Relaxed crystal structures

Co25Al4 (I-43m), relaxed in r2SCAN:
{"group": "I-43m", "cell": {"a": 8.654}, "sites": [["Co", "2a", 0, 0, 0], ["Co", "24g", 0.0926, 0.0926, 0.2837], ["Co", "24g", 0.1418, 0.1418, 0.5378], ["Al", "8c", 0.3218, 0.3218, 0.3218]]}

WCo6Al (Fm-3m), relaxed in r2SCAN:
{"group": "Fm-3m", "cell": {"a": 7.145}, "sites": [["Al", "4a", 0, 0, 0], ["W", "4b", 0.5, 0.5, 0.5], ["Co", "24d", 0, 0.25, 0.25]]}

YCo4Al (Cmmm), relaxed in r2SCAN:
{"group": "Cmmm", "cell": {"a": 4.892, "b": 8.982, "c": 3.979}, "sites": [["Y", "2a", 0, 0, 0], ["Co", "4i", 0, 0.3119, 0], ["Al", "2c", 0.5, 0, 0.5], ["Co", "4f", 0.25, 0.25, 0.5]]}

YCo4Al (Cccm), relaxed in r2SCAN:
{"group": "Cccm", "cell": {"a": 5.131, "b": 8.519, "c": 7.977}, "sites": [["Y", "4a", 0, 0, 0.25], ["Co", "8h", 0, 0.3421, 0.25], ["Co", "4d", 0, 0.5, 0], ["Al", "4e", 0.25, 0.25, 0], ["Co", "4f", 0.25, 0.75, 0]]}

Zr2Co3Al (P4332), relaxed in r2SCAN:
{"group": "P4_332", "cell": {"a": 7.062}, "sites": [["Zr", "8c", -0.004, -0.004, -0.004], ["Al", "4b", 0.625, 0.625, 0.625], ["Co", "12d", 0.125, 0.377, 0.873]]}

Co5Al3 (I4/mmm), relaxed in r2SCAN:
{"group": "I4/mmm", "cell": {"a": 5.671, "c": 11.378}, "sites": [["Co", "4e", 0, 0, 0.1297], ["Al", "4e", 0, 0, 0.3785], ["Al", "8g", 0, 0.5, 0.1244], ["Co", "8h", 0.2409, 0.2409, 0], ["Co", "8f", 0.25, 0.25, 0.25]]}

Ti2Co5Al (I41/amd), relaxed in r2SCAN:
{"group": "I4_1/amd", "origin": 1, "cell": {"a": 5.798, "c": 11.686}, "sites": [["Al", "4a", 0, 0, 0], ["Co", "4b", 0, 0, 0.5], ["Ti", "8e", 0, 0, 0.2477], ["Co", "16f", 0.2582, 0.25, 0.125]]}

Ti4Co9Al3 (Pm-3m), relaxed in r2SCAN:
{"group": "Pm-3m", "cell": {"a": 5.82}, "sites": [["Co", "1a", 0, 0, 0], ["Al", "3c", 0, 0.5, 0.5], ["Ti", "1b", 0.5, 0.5, 0.5], ["Ti", "3d", 0.5, 0, 0], ["Co", "8g", 0.2454, 0.2454, 0.2454]]}

Ti8Co17Al7 (Fm-3m), relaxed in r2SCAN:
{"group": "Fm-3m", "cell": {"a": 11.621}, "sites": [["Co", "4a", 0, 0, 0], ["Al", "4b", 0.5, 0.5, 0.5], ["Al", "24d", 0, 0.25, 0.25], ["Ti", "8c", 0.25, 0.25, 0.25], ["Ti", "24e", 0.2523, 0, 0], ["Co", "32f", 0.1224, 0.1224, 0.1224], ["Co", "32f", 0.3748, 0.3748, 0.3748]]}

Ti6Ta2Co17Al7 (Fm-3m), relaxed in r2SCAN:
{"group": "Fm-3m", "cell": {"a": 11.653}, "sites": [["Co", "4a", 0, 0, 0], ["Al", "4b", 0.5, 0.5, 0.5], ["Al", "24d", 0, 0.25, 0.25], ["Ta", "8c", 0.25, 0.25, 0.25], ["Ti", "24e", 0.2478, 0, 0], ["Co", "32f", 0.1246, 0.1246, 0.1246], ["Co", "32f", 0.3755, 0.3755, 0.3755]]}

Ti6Ta2Co17Al6Si (Fm-3m), relaxed in r2SCAN:
{"group": "Fm-3m", "cell": {"a": 11.63}, "sites": [["Co", "4a", 0, 0, 0], ["Si", "4b", 0.5, 0.5, 0.5], ["Al", "24d", 0, 0.25, 0.25], ["Ta", "8c", 0.25, 0.25, 0.25], ["Ti", "24e", 0.2481, 0, 0], ["Co", "32f", 0.1246, 0.1246, 0.1246], ["Co", "32f", 0.3773, 0.3773, 0.3773]]}

Ti4Co9Al3 (P4/mmm), relaxed in r2SCAN:
{"group": "P4/mmm", "cell": {"a": 4.107, "c": 11.622}, "sites": [["Co", "1a", 0, 0, 0], ["Ti", "1c", 0.5, 0.5, 0], ["Ti", "2g", 0, 0, 0.2505], ["Al", "2h", 0.5, 0.5, 0.2514], ["Al", "1b", 0, 0, 0.5], ["Ti", "1d", 0.5, 0.5, 0.5], ["Co", "4i", 0, 0.5, 0.1213], ["Co", "4i", 0, 0.5, 0.3748]]}

Ti4Co9Al3 (I4/mmm), relaxed in r2SCAN:
{"group": "I4/mmm", "cell": {"a": 5.821, "c": 11.645}, "sites": [["Co", "2a", 0, 0, 0], ["Al", "2b", 0, 0, 0.5], ["Al", "4d", 0, 0.5, 0.25], ["Ti", "4c", 0, 0.5, 0], ["Ti", "4e", 0, 0, 0.2533], ["Co", "16m", 0.2436, 0.2436, 0.1226]]}
